Relaxed point defects in Pr3Re2O9 (P-1)

Each is one defect in a periodic cell, named by the atoms that it adds and removes. Nearby atoms may have rearranged, and its site needn't be the most stable one. Unless it was free, the lattice is the bulk crystal's, which may come from another functional.

One Pr vacancy (O54Pr17Re12, charge -3), loosely relaxed in r2SCAN:
83
Lattice="8.0988 6.372 -0.0018 8.8234 -6.3684 -0.0004 2.8598 -1.566 -10.6196" pbc="T T T"
O 11.519 -6.644 -9.95
O 16.944 -0.381 -9.851
O 5.604 -0.303 -9.862
O 14.038 -0.203 -9.94
O 8.265 -0.234 -9.757
Re 10.136 -5.32 -9.65
O 11.395 -0.367 -9.733
Re 6.932 1.089 -9.662
Re 12.596 1.077 -9.658
Pr 12.792 -2.357 -9.387
Pr 7.154 -2.349 -9.42
Pr 9.634 3.955 -9.373
O 11.463 -4.301 -8.688
O 8.249 2.132 -8.667
O 13.923 2.108 -8.66
O 8.826 -4.38 -8.605
O 14.446 -4.317 -8.613
O 11.284 2.034 -8.605
Pr 9.806 0.269 -7.84
Pr 15.449 0.32 -7.765
Pr 4.21 0.334 -7.723
O 8.649 -1.868 -7.562
O 3.023 -1.806 -7.556
O 14.293 -1.817 -7.559
O 5.863 -1.473 -7.291
O 11.51 -1.481 -7.259
O 17.208 -1.429 -7.296
Pr 10.139 -3.561 -6.585
Pr 6.98 2.795 -6.583
Pr 12.611 2.83 -6.6
O 6.885 -3.607 -6.27
O 12.53 -3.595 -6.272
O 9.394 2.788 -6.251
O 7.972 0.236 -6.228
O 13.601 0.264 -6.183
O 11.19 -6.089 -6.14
Re 7.368 -1.674 -6.066
Re 13.012 -1.673 -6.057
Re 9.847 4.709 -6.053
O 5.469 0.875 -5.78
O 8.58 -5.598 -5.734
O 10.995 0.729 -5.709
O 8.772 -2.337 -4.938
O 14.415 -2.316 -4.927
O 11.251 4.089 -4.904
Re 9.93 -6.28 -4.55
Re 12.379 0.089 -4.563
Re 6.801 0.104 -4.521
O 8.599 4.538 -4.479
O 6.213 -1.884 -4.422
O 11.795 -1.844 -4.441
O 7.272 2.038 -4.353
O 12.831 2.017 -4.355
O 10.388 -4.349 -4.32
Pr 7.144 -4.4 -4.017
Pr 12.802 -4.412 -4.033
Pr 9.614 1.971 -3.969
O 8.358 -0.132 -3.516
O 2.578 -0.111 -3.325
O 13.877 -0.103 -3.348
O 5.431 0.236 -3.22
O 16.736 0.214 -3.071
O 11.134 0.248 -3.041
Pr 9.92 -1.893 -2.861
Pr 15.599 -1.963 -2.833
Pr 4.38 -1.861 -2.838
O 5.149 2.896 -2.162
O 8.443 -3.609 -2.081
O 5.9 -3.679 -1.999
O 8.412 2.845 -2.003
O 11.029 2.811 -1.958
O 11.42 -3.597 -1.892
Pr 10.103 -5.501 -1.256
Pr 12.638 0.885 -1.257
Re 12.803 -2.596 -0.962
Re 9.66 3.754 -0.957
Re 7.184 -2.606 -0.915
O 14.139 -1.211 -0.772
O 2.834 -1.15 -0.787
O 8.598 -1.413 -0.726
O 5.715 -1.494 -0.625
O 11.453 -1.25 -0.641
O 8.274 5.092 -0.626

One Re vacancy (O54Pr18Re11, charge +1), loosely relaxed in r2SCAN:
83
Lattice="8.0988 6.372 -0.0018 8.8234 -6.3684 -0.0004 2.8598 -1.566 -10.6196" pbc="T T T"
O 11.533 -6.686 -9.994
O 11.341 -0.36 -9.887
O 14.04 -0.298 -9.906
O 8.33 -0.228 -9.917
O 16.959 -0.463 -9.779
O 5.668 -0.406 -9.832
Re 12.609 1.023 -9.656
Re 6.925 1.066 -9.697
Re 10.166 -5.393 -9.632
Pr 9.616 3.897 -9.494
Pr 12.878 -2.46 -9.437
Pr 7.153 -2.409 -9.418
O 14.395 -4.375 -8.73
O 11.451 -4.335 -8.661
O 8.83 -4.488 -8.564
O 11.326 1.961 -8.58
O 13.976 2.029 -8.644
O 8.227 2.074 -8.643
Pr 15.429 0.201 -7.761
Pr 9.774 0.289 -7.839
Pr 4.18 0.236 -7.745
O 8.631 -1.815 -7.611
O 11.081 4.439 -7.636
O 14.242 -1.957 -7.508
O 5.982 -1.584 -7.282
O 17.242 -1.538 -7.251
O 11.533 -1.393 -7.294
Pr 10.061 -3.488 -6.726
Pr 12.73 2.832 -6.707
Pr 6.88 2.605 -6.517
O 10.907 -6.105 -6.269
O 13.473 0.29 -6.272
O 7.249 -3.577 -6.212
O 12.374 -3.487 -6.161
O 7.836 0.18 -6.205
O 9.435 2.704 -6.228
Re 12.947 -1.712 -6.073
Re 9.847 4.557 -6.111
Re 7.415 -1.57 -5.987
O 5.289 0.991 -5.997
O 10.965 0.706 -5.642
O 16.353 0.227 -5.513
O 3.309 -1.989 -5.131
O 8.91 -1.966 -5.018
O 14.322 -2.107 -4.942
Re 9.861 -6.2 -4.572
O 6.324 -1.716 -4.593
O 9.893 -4.321 -4.497
Re 12.368 0.294 -4.536
O 11.809 -1.628 -4.43
O 12.874 2.182 -4.439
O 8.868 4.505 -4.383
O 7.023 2.377 -4.185
Pr 7.256 -4.39 -3.961
Pr 4.53 1.811 -4.021
Pr 9.329 1.859 -3.88
O 2.49 0.004 -3.47
O 13.88 0.014 -3.465
O 8.7 -6.106 -2.981
O 8.496 0.012 -2.961
O 11.249 0.425 -3.017
Pr 4.365 -1.886 -2.916
Pr 15.675 -1.892 -2.904
Pr 9.951 -1.709 -2.767
O 5.21 0.152 -2.724
O 11.585 -3.651 -2.068
O 5.901 -3.652 -2.008
O 8.522 -3.535 -2.032
O 10.925 2.825 -2.035
O 5.427 2.815 -1.931
O 8.295 2.784 -1.848
Pr 6.953 0.743 -1.397
Pr 10.231 -5.524 -1.219
Pr 12.685 0.845 -1.151
Re 12.841 -2.679 -1.032
Re 7.202 -2.68 -0.897
O 14.088 -1.172 -0.872
Re 9.681 3.728 -0.94
O 2.848 -1.185 -0.822
O 11.44 -1.302 -0.74
O 8.305 5.081 -0.651
O 5.813 -1.439 -0.556
O 8.485 -1.333 -0.605

One Re vacancy (O54Pr18Re11, charge +3, atomic moments summing to 1.8 μB), loosely relaxed in r2SCAN:
83
Lattice="8.0988 6.372 -0.0018 8.8234 -6.3684 -0.0004 2.8598 -1.566 -10.6196" pbc="T T T"
Re 12.599 0.933 -10.278
O 13.89 -0.445 -9.864
O 8.368 -0.244 -9.932
O 11.551 -6.624 -9.837
O 11.449 -0.514 -9.766
O 16.925 -0.385 -9.798
Re 10.121 -5.342 -9.653
O 5.637 -0.319 -9.71
Re 6.959 1.051 -9.649
Pr 9.708 3.9 -9.628
Pr 7.065 -2.479 -9.541
Pr 12.868 -2.58 -9.405
O 11.352 1.931 -9.285
O 13.766 1.929 -8.931
O 8.273 2.071 -8.662
O 8.811 -4.368 -8.635
O 14.475 -4.359 -8.552
O 11.423 -4.327 -8.62
Pr 9.869 0.316 -7.87
Pr 15.365 0.348 -7.859
Pr 4.172 0.286 -7.781
O 8.656 -1.779 -7.59
O 11.113 4.372 -7.59
O 14.296 -1.851 -7.517
O 5.868 -1.496 -7.21
O 11.536 -1.464 -7.2
O 17.187 -1.478 -7.169
Pr 10.144 -3.537 -6.676
Pr 12.677 2.731 -6.71
Pr 6.949 2.789 -6.592
O 6.922 -3.634 -6.397
O 12.551 -3.596 -6.262
O 9.372 2.688 -6.335
O 11.158 -6.243 -6.205
O 13.604 0.251 -6.151
Re 9.858 4.584 -6.159
Re 7.399 -1.668 -6.136
Re 13.023 -1.685 -6.071
O 8.002 0.228 -6.135
O 8.646 -5.623 -5.808
O 5.473 0.818 -5.686
O 11.041 0.772 -5.733
O 8.663 -2.361 -4.94
O 14.321 -2.308 -4.882
O 11.07 4.022 -4.878
Re 9.903 -6.168 -4.565
O 6.157 -1.77 -4.469
Re 6.741 0.106 -4.498
Re 12.388 0.194 -4.516
O 8.612 4.636 -4.47
O 10.421 -4.304 -4.411
O 11.785 -1.726 -4.426
O 12.832 2.099 -4.409
O 7.246 2.06 -4.22
Pr 9.577 1.987 -4.091
Pr 7.107 -4.272 -4.037
Pr 12.834 -4.326 -3.988
O 2.564 -0.093 -3.513
O 8.253 -0.094 -3.379
O 13.867 -0.03 -3.358
O 8.653 -5.947 -3.18
O 5.483 0.251 -3.035
O 11.12 0.435 -3.037
Pr 9.97 -1.85 -2.802
Pr 15.634 -1.718 -2.727
Pr 4.186 -1.772 -2.581
O 8.48 -3.549 -2.066
O 5.825 -3.62 -1.965
O 11.522 -3.65 -1.997
O 5.376 2.821 -1.964
Pr 10.195 -5.657 -1.155
Pr 6.968 0.796 -1.161
O 8.707 2.497 -1.212
Pr 12.611 0.849 -1.118
Re 7.198 -2.683 -0.964
Re 12.819 -2.679 -0.969
O 3.167 -0.679 -0.915
O 11.085 2.924 -0.88
O 7.997 5.33 -0.901
O 11.392 -1.34 -0.752
O 8.474 -1.238 -0.788
O 14.005 -1.181 -0.78
O 5.851 -1.33 -0.654

One Re vacancy (O54Pr18Re11, charge -1, atomic moments summing to 1.8 μB), loosely relaxed in r2SCAN:
83
Lattice="8.0988 6.372 -0.0018 8.8234 -6.3684 -0.0004 2.8598 -1.566 -10.6196" pbc="T T T"
O 11.51 -6.679 -10.01
O 11.329 -0.35 -9.915
O 14.029 -0.279 -9.928
O 8.329 -0.237 -9.886
O 5.668 -0.382 -9.845
O 16.931 -0.418 -9.823
Re 10.153 -5.377 -9.653
Re 12.598 1.023 -9.665
Re 6.93 1.073 -9.671
Pr 7.184 -2.408 -9.408
Pr 12.871 -2.444 -9.39
Pr 9.601 3.916 -9.434
O 14.395 -4.354 -8.715
O 11.457 -4.344 -8.681
O 13.954 2.046 -8.653
O 8.841 -4.443 -8.57
O 11.306 1.96 -8.577
O 8.227 2.069 -8.615
Pr 15.453 0.234 -7.782
Pr 9.778 0.283 -7.822
Pr 4.186 0.266 -7.731
O 8.64 -1.834 -7.563
O 11.104 4.471 -7.637
O 14.299 -1.893 -7.522
O 5.981 -1.554 -7.298
O 17.266 -1.474 -7.322
O 11.522 -1.395 -7.342
Pr 10.125 -3.51 -6.683
Pr 12.686 2.823 -6.691
Pr 6.869 2.613 -6.433
O 7.138 -3.576 -6.254
O 12.43 -3.485 -6.272
O 13.508 0.291 -6.271
O 11.018 -6.103 -6.247
O 7.862 0.136 -6.151
O 9.374 2.727 -6.2
Re 12.973 -1.675 -6.094
Re 9.838 4.602 -6.095
Re 7.382 -1.607 -5.981
O 5.286 0.992 -5.949
O 10.953 0.733 -5.662
O 16.44 0.426 -5.593
O 3.304 -2.075 -5.102
O 8.842 -2.121 -4.974
O 14.338 -2.209 -4.94
Re 9.919 -6.228 -4.586
O 6.28 -1.716 -4.592
Re 12.374 0.222 -4.571
O 10.203 -4.344 -4.451
O 11.788 -1.693 -4.459
O 12.896 2.133 -4.441
O 8.77 4.517 -4.421
O 7.07 2.318 -4.106
Pr 7.215 -4.411 -3.973
Pr 4.324 1.844 -4.047
Pr 9.387 1.867 -3.886
O 2.492 -0.116 -3.367
O 13.89 -0.018 -3.43
O 8.68 -6.117 -3.024
O 8.51 0.002 -2.961
O 11.239 0.362 -3.03
Pr 4.352 -1.874 -2.934
Pr 15.638 -1.91 -2.918
Pr 9.954 -1.735 -2.777
O 5.163 0.186 -2.793
O 8.493 -3.551 -2.064
O 5.886 -3.632 -2.004
O 11.544 -3.641 -1.986
O 5.364 2.813 -1.964
O 10.93 2.818 -2.026
O 8.307 2.809 -1.851
Pr 6.918 0.806 -1.517
Pr 10.207 -5.546 -1.252
Pr 12.67 0.859 -1.209
Re 12.831 -2.653 -0.989
Re 7.21 -2.661 -0.905
Re 9.681 3.745 -0.928
O 2.865 -1.196 -0.763
O 14.097 -1.177 -0.832
O 11.448 -1.287 -0.71
O 5.842 -1.391 -0.577
O 8.542 -1.379 -0.604
O 8.312 5.088 -0.615

One Re vacancy (O54Pr18Re11, charge -3), loosely relaxed in r2SCAN:
83
Lattice="8.0988 6.372 -0.0018 8.8234 -6.3684 -0.0004 2.8598 -1.566 -10.6196" pbc="T T T"
O 11.498 -6.673 -10.016
O 5.658 -0.371 -9.861
O 16.918 -0.395 -9.864
O 8.317 -0.252 -9.863
O 11.312 -0.344 -9.93
O 14.014 -0.273 -9.94
Re 10.142 -5.365 -9.666
Re 12.586 1.028 -9.669
Re 6.925 1.078 -9.66
Pr 7.198 -2.41 -9.396
Pr 9.596 3.933 -9.372
Pr 12.849 -2.428 -9.344
O 11.442 -4.342 -8.688
O 14.384 -4.343 -8.718
O 13.921 2.058 -8.661
O 8.819 -4.412 -8.612
O 11.269 1.966 -8.599
O 8.22 2.064 -8.609
Pr 15.467 0.244 -7.784
Pr 9.778 0.266 -7.806
Pr 4.194 0.28 -7.719
O 11.117 4.497 -7.613
O 8.647 -1.87 -7.529
O 14.324 -1.871 -7.511
O 11.526 -1.375 -7.367
O 17.276 -1.4 -7.364
O 5.973 -1.51 -7.315
Pr 12.611 2.796 -6.657
Pr 10.126 -3.577 -6.619
Pr 6.864 2.62 -6.365
O 7.013 -3.553 -6.3
O 12.428 -3.48 -6.317
O 13.581 0.302 -6.254
O 11.127 -6.087 -6.211
O 9.33 2.766 -6.199
Re 12.973 -1.637 -6.078
O 7.884 0.094 -6.125
Re 9.827 4.665 -6.062
Re 7.345 -1.64 -5.985
O 5.298 0.986 -5.928
O 8.483 -5.688 -5.705
O 10.986 0.803 -5.709
O 11.378 4.208 -5.043
O 8.768 -2.262 -4.939
O 14.31 -2.314 -4.901
Re 9.961 -6.266 -4.597
O 6.252 -1.707 -4.583
Re 12.398 0.155 -4.604
O 11.734 -1.735 -4.478
O 10.415 -4.368 -4.39
O 12.926 2.088 -4.425
O 8.677 4.534 -4.445
Pr 12.995 -4.522 -4.087
O 7.154 2.289 -4.062
Pr 7.198 -4.433 -4.006
Pr 9.463 1.899 -3.917
O 13.918 -0.056 -3.401
O 2.509 -0.184 -3.309
O 16.765 0.248 -3.072
O 8.545 0.002 -2.996
O 11.244 0.32 -3.047
Pr 4.352 -1.856 -2.927
Pr 15.62 -1.925 -2.928
Pr 9.956 -1.753 -2.801
O 5.148 0.212 -2.838
O 8.493 -3.569 -2.069
O 5.892 -3.631 -1.999
O 5.326 2.807 -1.983
O 10.945 2.813 -2.005
O 11.514 -3.632 -1.926
O 8.321 2.818 -1.841
Pr 6.922 0.826 -1.623
Pr 10.191 -5.555 -1.286
Pr 12.671 0.843 -1.255
Re 12.832 -2.648 -0.968
Re 7.218 -2.653 -0.923
Re 9.683 3.752 -0.919
O 14.112 -1.189 -0.8
O 11.458 -1.28 -0.685
O 2.878 -1.201 -0.727
O 5.85 -1.372 -0.608
O 8.561 -1.379 -0.616
O 8.319 5.095 -0.597

One O vacancy (O53Pr18Re12, charge +2), loosely relaxed in r2SCAN:
83
Lattice="8.0988 6.372 -0.0018 8.8234 -6.3684 -0.0004 2.8598 -1.566 -10.6196" pbc="T T T"
O 13.984 -0.258 -9.953
O 11.535 -6.671 -9.927
O 5.712 -0.354 -9.862
O 11.309 -0.376 -9.863
O 8.381 -0.283 -9.927
O 16.968 -0.429 -9.682
Re 12.587 1.039 -9.661
Re 10.15 -5.338 -9.627
Re 7.009 1.056 -9.642
Pr 7.195 -2.443 -9.384
Pr 12.84 -2.434 -9.376
Pr 9.654 3.895 -9.402
O 14.444 -4.358 -8.674
O 11.474 -4.341 -8.659
O 13.928 2.043 -8.666
O 8.842 -4.37 -8.606
O 11.282 1.977 -8.576
O 8.285 2.02 -8.549
Pr 4.236 0.231 -7.863
Pr 9.852 0.158 -7.823
Pr 15.434 0.373 -7.742
O 8.684 -1.896 -7.549
O 3.055 -1.841 -7.542
O 14.318 -1.777 -7.545
O 5.943 -1.493 -7.32
O 11.552 -1.488 -7.291
O 17.335 -2.011 -7.064
Pr 10.201 -3.551 -6.577
Pr 6.699 2.727 -6.601
Pr 12.678 2.79 -6.617
O 6.934 -3.631 -6.279
O 12.645 -3.572 -6.272
O 8.019 0.226 -6.17
O 13.591 0.31 -6.167
O 11.249 -6.108 -6.149
Re 7.401 -1.701 -6.061
Re 13.02 -1.619 -6.046
Re 9.946 4.835 -6.018
O 8.619 -5.595 -5.733
O 5.398 0.732 -5.747
O 10.945 0.837 -5.709
O 10.986 3.723 -4.986
O 8.748 -2.372 -4.886
O 14.381 -2.282 -4.875
Re 6.785 0.071 -4.586
Re 12.361 0.133 -4.555
Re 9.945 -6.249 -4.508
O 6.109 -1.848 -4.499
O 11.756 -1.803 -4.486
O 7.301 2.006 -4.417
O 8.665 4.57 -4.434
O 10.434 -4.345 -4.311
O 12.842 2.051 -4.334
Pr 7.143 -4.39 -4.017
Pr 12.828 -4.391 -3.994
Pr 9.629 1.907 -3.866
O 8.225 -0.155 -3.316
O 2.636 -0.091 -3.291
O 13.845 -0.095 -3.344
O 8.665 -6.108 -3.05
O 5.499 0.255 -3.09
O 11.119 0.243 -3.012
Pr 15.619 -1.87 -2.867
Pr 4.35 -1.887 -2.818
Pr 9.973 -1.91 -2.849
O 8.509 -3.619 -1.976
O 5.345 2.785 -2.002
O 10.962 2.785 -1.986
O 5.875 -3.664 -1.948
O 11.547 -3.639 -1.922
O 8.328 2.711 -1.925
Pr 6.964 0.799 -1.252
Pr 10.187 -5.536 -1.223
Pr 12.662 0.819 -1.205
Re 7.212 -2.682 -0.933
Re 12.879 -2.641 -0.936
Re 9.652 3.729 -0.936
O 14.164 -1.203 -0.771
O 5.79 -1.357 -0.714
O 8.471 -1.253 -0.73
O 11.492 -1.335 -0.65
O 2.845 -1.236 -0.743
O 8.27 5.047 -0.674

One O vacancy (O53Pr18Re12, charge +4), loosely relaxed in r2SCAN:
83
Lattice="8.0988 6.372 -0.0018 8.8234 -6.3684 -0.0004 2.8598 -1.566 -10.6196" pbc="T T T"
O 7.769 -0.415 -10.21
O 11.639 -6.575 -9.932
O 13.933 -0.295 -9.907
O 17.023 -0.387 -9.836
O 11.209 -0.308 -9.839
Re 10.189 -5.321 -9.672
Re 7.083 1.204 -9.696
Re 12.553 1.061 -9.628
Pr 12.708 -2.412 -9.512
Pr 9.765 4.008 -9.411
Pr 7.298 -2.669 -9.302
O 14.299 -4.704 -8.949
O 8.37 2.096 -8.74
O 8.798 -4.45 -8.595
O 11.392 -4.262 -8.615
O 13.915 1.972 -8.605
O 11.31 2.048 -8.547
Pr 15.462 0.149 -7.785
O 14.256 -2.074 -7.608
O 8.717 -1.739 -7.599
Pr 4.101 0.35 -7.582
Pr 9.902 0.358 -7.613
O 3.046 -1.787 -7.534
O 5.946 -1.373 -7.402
O 11.598 -1.456 -7.255
O 17.201 -1.535 -7.264
Pr 10.019 -3.613 -6.579
Pr 12.711 2.927 -6.641
Pr 7.087 2.784 -6.501
O 7.015 -3.511 -6.356
O 9.452 2.716 -6.252
O 12.479 -3.666 -6.248
O 13.592 0.133 -6.185
O 7.998 0.345 -6.165
O 11.128 -6.103 -6.095
Re 13.026 -1.836 -6.125
Re 7.407 -1.578 -6.112
Re 9.857 4.674 -6.045
O 8.527 -5.661 -5.737
O 5.445 0.902 -5.719
O 11.053 0.646 -5.611
O 14.405 -2.27 -4.98
O 8.772 -2.228 -4.933
O 11.221 4.038 -4.88
Re 9.881 -6.317 -4.556
Re 6.752 0.13 -4.557
O 6.127 -1.788 -4.549
O 11.879 -1.796 -4.452
Re 12.463 0.162 -4.508
O 8.594 4.493 -4.47
O 12.936 2.028 -4.395
O 10.292 -4.372 -4.28
O 7.223 2.072 -4.261
Pr 7.257 -4.298 -4.063
Pr 12.714 -4.449 -3.939
Pr 9.629 2.029 -3.939
O 13.88 -0.146 -3.399
O 2.538 -0.135 -3.302
O 8.232 -0.065 -3.349
O 16.681 0.243 -3.079
O 5.454 0.254 -3.086
O 11.207 0.344 -3.037
Pr 4.346 -1.853 -2.861
Pr 9.975 -1.81 -2.862
Pr 15.658 -1.936 -2.839
O 5.907 -3.651 -1.98
O 8.523 -3.54 -2.034
O 5.292 2.798 -2.047
O 11.515 -3.591 -1.9
O 8.368 2.753 -1.899
O 11.001 2.859 -1.916
Pr 10.046 -5.471 -1.396
Pr 6.932 0.872 -1.297
Pr 12.596 0.919 -1.145
Re 7.199 -2.64 -0.965
Re 12.882 -2.526 -0.995
Re 9.686 3.79 -0.881
O 8.461 -1.177 -0.837
O 14.142 -1.144 -0.837
O 5.812 -1.333 -0.71
O 11.437 -1.267 -0.694
O 8.228 5.082 -0.729
O 2.764 -1.111 -0.573

One interstitial Pr atom (O54Pr19Re12, charge +3), loosely relaxed in r2SCAN:
85
Lattice="8.0988 6.372 -0.0018 8.8234 -6.3684 -0.0004 2.8598 -1.566 -10.6196" pbc="T T T"
O 11.492 -6.695 -9.956
O 8.24 -0.289 -9.956
O 5.465 -0.188 -9.978
O 11.239 -0.293 -9.891
O 16.878 -0.293 -9.879
O 13.989 -0.236 -9.912
Re 10.19 -5.348 -9.675
Re 12.587 1.007 -9.698
Re 6.892 1.053 -9.682
Pr 7.7 -2.652 -9.384
Pr 12.862 -2.422 -9.365
Pr 18.075 -2.371 -9.381
Pr 4.495 -2.208 -9.281
O 13.926 2.181 -8.756
O 11.451 -4.274 -8.702
O 14.474 -4.281 -8.613
O 8.23 2.012 -8.626
O 11.378 2.072 -8.605
O 8.916 -4.432 -8.486
Pr 15.439 0.33 -7.721
Pr 9.826 0.377 -7.735
Pr 12.966 -5.769 -7.575
O 3.036 -1.754 -7.555
O 8.75 -1.8 -7.499
O 14.334 -1.808 -7.512
O 5.951 -1.395 -7.428
O 11.593 -1.407 -7.328
O 17.181 -1.421 -7.324
Pr 10.135 -3.535 -6.487
Pr 6.981 2.832 -6.531
Pr 12.597 2.747 -6.361
O 6.876 -3.577 -6.308
O 12.514 -3.609 -6.323
O 9.39 2.787 -6.334
O 11.182 -6.101 -6.064
Re 13.008 -1.652 -6.084
Re 7.354 -1.647 -6.087
O 8.042 0.255 -6.091
O 13.662 0.265 -6.08
Re 9.835 4.705 -6.076
O 8.596 -5.556 -5.727
O 11.088 0.841 -5.739
O 5.462 0.896 -5.729
O 8.654 -2.369 -4.863
O 14.284 -2.418 -4.852
O 11.149 4.013 -4.865
Re 9.884 -6.316 -4.557
O 6.022 -1.807 -4.577
O 11.676 -1.833 -4.556
Re 6.746 0.095 -4.553
O 8.512 4.519 -4.56
Re 12.367 0.055 -4.53
O 7.255 2.01 -4.271
O 10.369 -4.397 -4.194
O 12.853 1.989 -4.204
Pr 9.628 2.001 -4.06
Pr 7.168 -4.363 -4.044
Pr 12.812 -4.337 -4.029
O 2.479 -0.219 -3.276
O 8.147 -0.172 -3.292
O 13.803 -0.18 -3.308
O 16.643 0.222 -3.111
O 5.411 0.29 -3.119
O 11.052 0.255 -3.082
Pr 15.559 -1.889 -2.905
Pr 9.933 -1.82 -2.883
Pr 4.33 -1.839 -2.843
O 8.514 -3.582 -2.038
O 11.539 -3.521 -1.989
O 5.321 2.787 -1.969
O 8.327 2.812 -1.956
O 10.992 2.776 -2.017
O 5.908 -3.58 -1.939
Pr 10.084 -5.333 -1.535
Pr 6.9 0.937 -1.318
Pr 12.61 0.9 -1.32
Re 7.26 -2.625 -0.964
Re 12.836 -2.589 -0.952
Re 9.689 3.702 -1.001
O 5.888 -1.237 -0.822
O 14.149 -1.179 -0.811
O 8.536 -1.247 -0.726
O 11.49 -1.247 -0.66
O 2.92 -1.28 -0.644
O 8.387 5.132 -0.571

One interstitial Pr atom (O54Pr19Re12, charge +2, atomic moments summing to 0.9 μB), loosely relaxed in r2SCAN:
85
Lattice="8.0988 6.372 -0.0018 8.8234 -6.3684 -0.0004 2.8598 -1.566 -10.6196" pbc="T T T"
O 8.239 -0.29 -9.964
O 5.467 -0.194 -9.974
O 11.504 -6.687 -9.937
O 11.237 -0.333 -9.868
O 13.996 -0.265 -9.908
O 16.893 -0.303 -9.892
Re 10.186 -5.341 -9.678
Re 12.587 1.041 -9.702
Re 6.887 1.055 -9.684
Pr 7.688 -2.637 -9.392
Pr 12.839 -2.383 -9.373
Pr 18.087 -2.381 -9.392
Pr 4.48 -2.24 -9.301
O 11.449 -4.272 -8.699
O 13.938 2.185 -8.735
O 14.476 -4.284 -8.608
O 8.229 2.012 -8.633
O 11.334 2.09 -8.598
O 8.913 -4.435 -8.499
Pr 9.842 0.371 -7.75
Pr 15.426 0.33 -7.742
Pr 12.968 -5.778 -7.592
O 3.042 -1.751 -7.545
O 8.748 -1.807 -7.504
O 14.333 -1.814 -7.505
O 5.958 -1.394 -7.44
O 11.59 -1.419 -7.313
O 17.187 -1.414 -7.333
Pr 10.138 -3.538 -6.496
Pr 6.984 2.83 -6.534
Pr 12.59 2.75 -6.367
O 6.871 -3.577 -6.303
O 12.516 -3.612 -6.31
O 9.384 2.795 -6.325
O 11.187 -6.094 -6.069
Re 13.014 -1.657 -6.072
Re 7.353 -1.65 -6.087
O 8.043 0.248 -6.099
O 13.669 0.261 -6.079
Re 9.833 4.71 -6.076
O 8.594 -5.554 -5.738
O 11.092 0.835 -5.742
O 5.458 0.881 -5.732
O 8.658 -2.37 -4.866
O 11.148 4.022 -4.864
O 14.292 -2.418 -4.842
Re 9.884 -6.308 -4.567
O 6.022 -1.808 -4.574
Re 6.749 0.093 -4.555
O 8.506 4.529 -4.562
O 11.683 -1.835 -4.545
Re 12.372 0.055 -4.527
O 7.255 2.004 -4.287
O 10.375 -4.393 -4.208
O 12.856 1.991 -4.215
Pr 7.161 -4.368 -4.045
Pr 12.816 -4.345 -4.023
Pr 9.633 2.01 -4.04
O 2.48 -0.207 -3.28
O 8.153 -0.175 -3.291
O 13.804 -0.173 -3.3
O 11.05 0.248 -3.085
O 16.646 0.228 -3.116
O 5.427 0.29 -3.11
Pr 15.576 -1.891 -2.878
Pr 9.934 -1.833 -2.881
Pr 4.313 -1.836 -2.829
O 8.509 -3.587 -2.047
O 11.536 -3.536 -1.981
O 5.316 2.789 -1.968
O 8.326 2.8 -1.986
O 10.996 2.782 -2.039
O 5.908 -3.586 -1.933
Pr 10.081 -5.351 -1.527
Pr 12.56 0.922 -1.301
Pr 6.95 0.951 -1.299
Re 7.26 -2.635 -0.958
Re 9.687 3.712 -0.965
Re 12.833 -2.59 -0.948
O 5.909 -1.239 -0.806
O 14.137 -1.176 -0.807
O 8.553 -1.261 -0.741
O 11.476 -1.257 -0.665
O 2.951 -1.238 -0.646
O 8.346 5.161 -0.584

One interstitial Re atom (O54Pr18Re13, charge +1), loosely relaxed in r2SCAN:
85
Lattice="8.0988 6.372 -0.0018 8.8234 -6.3684 -0.0004 2.8598 -1.566 -10.6196" pbc="T T T"
O 11.501 -6.648 -9.95
O 13.864 -0.245 -10.018
O 16.895 -0.248 -10.019
O 5.659 -0.385 -9.888
O 11.197 -0.356 -9.875
O 8.316 -0.232 -9.945
Re 10.155 -5.289 -9.688
Re 6.903 1.078 -9.673
Re 12.441 1.082 -9.708
Pr 12.809 -2.453 -9.409
Pr 7.147 -2.32 -9.41
Pr 9.598 3.946 -9.374
O 13.769 2.181 -8.799
O 14.349 -4.399 -8.68
O 11.144 2.042 -8.687
O 8.878 -4.296 -8.65
O 11.482 -4.332 -8.642
O 8.192 2.058 -8.627
Pr 15.322 0.519 -8.314
Pr 9.805 0.244 -7.782
Pr 4.09 0.193 -7.723
O 8.682 -1.857 -7.565
O 14.634 -1.814 -7.503
O 10.971 4.513 -7.544
O 11.674 -1.488 -7.366
O 17.225 -1.095 -7.359
O 5.916 -1.443 -7.328
Pr 10.278 -3.526 -6.591
Pr 6.802 2.465 -6.582
Pr 12.571 2.867 -6.617
O 6.877 -3.606 -6.322
O 12.792 -3.58 -6.254
O 13.857 0.275 -6.152
O 9.178 2.827 -6.217
Re 7.384 -1.73 -6.079
Re 13.161 -1.636 -6.091
O 8.003 0.221 -6.123
O 11.166 -6.118 -6.043
Re 15.846 -0.866 -5.978
Re 9.701 4.673 -5.943
O 11.146 0.832 -5.846
O 8.569 -5.527 -5.656
O 5.358 0.63 -5.704
O 8.787 -2.361 -4.951
O 11.257 4.077 -4.99
O 14.683 -2.199 -4.902
Re 12.423 0.112 -4.616
O 6.162 -1.929 -4.458
O 11.865 -1.818 -4.542
Re 6.746 -0.011 -4.526
Re 9.962 -6.245 -4.422
O 10.435 -4.294 -4.33
O 7.125 1.916 -4.283
O 12.841 2.037 -4.343
Pr 12.825 -4.46 -3.983
Pr 7.122 -4.31 -3.988
Pr 9.537 1.963 -4.009
O 8.953 4.453 -3.983
O 8.225 -0.185 -3.312
O 13.866 -0.052 -3.34
O 2.64 -0.016 -3.231
O 11.094 0.231 -3.184
O 8.631 -6.035 -3.002
O 5.45 0.149 -3.048
Pr 4.248 -1.925 -2.9
Pr 9.993 -1.918 -2.922
Pr 15.649 -1.815 -2.738
O 11.511 -3.625 -1.952
O 8.493 -3.528 -2.029
O 10.915 2.725 -1.995
O 5.306 2.792 -2.009
O 5.867 -3.586 -1.933
O 8.268 2.697 -1.946
Pr 12.574 0.853 -1.359
Pr 6.917 0.839 -1.262
Pr 10.16 -5.514 -1.199
Re 7.212 -2.583 -0.955
Re 12.827 -2.62 -0.965
Re 9.598 3.725 -1.001
O 2.808 -1.267 -0.776
O 14.113 -1.201 -0.775
O 11.445 -1.286 -0.724
O 8.513 -1.19 -0.726
O 8.221 5.069 -0.676
O 5.814 -1.299 -0.628
